Relaxed crystal structures

Bi2CdO4 (I4/mmm), relaxed in r2SCAN:
{"group": "I4/mmm", "cell": {"a": 3.868, "c": 15.983}, "sites": [["Cd", "2a", 0, 0, 0], ["Bi", "4e", 0, 0, 0.3479], ["O", "8g", 0, 0.5, 0.0908]]}

Cd3Sb2O6 (P-1), relaxed in r2SCAN:
{"group": "P-1", "cell": {"a": 6.607, "b": 5.826, "c": 5.648, "alpha": 77.94, "beta": 92.3, "gamma": 123.16}, "sites": [["Cd", "1a", 0, 0, 0], ["Cd", "2i", 0.3179, 0.6345, 0.0211], ["Sb", "2i", 0.6911, 0.9046, 0.4482], ["O", "2i", 0.4144, 0.9046, 0.3026], ["O", "2i", 0.6507, 0.6632, 0.1883], ["O", "2i", 0.9201, 0.2499, 0.1949]]}

Bi2Cd3O6 (P-1), relaxed in r2SCAN:
{"group": "P-1", "cell": {"a": 6.381, "b": 5.92, "c": 5.963, "alpha": 72.12, "beta": 95.33, "gamma": 122.55}, "sites": [["Cd", "1a", 0, 0, 0], ["Cd", "2i", 0.3173, 0.6511, 0.0226], ["Bi", "2i", 0.674, 0.8589, 0.4757], ["O", "2i", 0.4148, 0.9353, 0.2761], ["O", "2i", 0.6156, 0.5983, 0.236], ["O", "2i", 0.958, 0.2343, 0.1719]]}

CdAl2O4 (R-3m), relaxed in r2SCAN:
{"group": "R-3m", "cell": {"a": 3.251, "c": 25.193}, "sites": [["Cd", "3a", 0, 0, 0], ["Al", "6c", 0, 0, 0.2145], ["O", "6c", 0, 0, 0.2817], ["O", "6c", 0, 0, 0.1346]]}

CdGa2O4 (R-3m), relaxed in r2SCAN:
{"group": "R-3m", "cell": {"a": 3.366, "c": 25.578}, "sites": [["Cd", "3a", 0, 0, 0], ["Ga", "6c", 0, 0, 0.216], ["O", "6c", 0, 0, 0.2856], ["O", "6c", 0, 0, 0.134]]}

Tl2CdO2 (R-3m), relaxed in HSEsol:
{"group": "R-3m", "cell": {"a": 3.384, "c": 29.584}, "sites": [["Cd", "3a", 0, 0, 0], ["O", "6c", 0, 0, 0.2898], ["Tl", "6c", 0, 0, 0.4294]]}
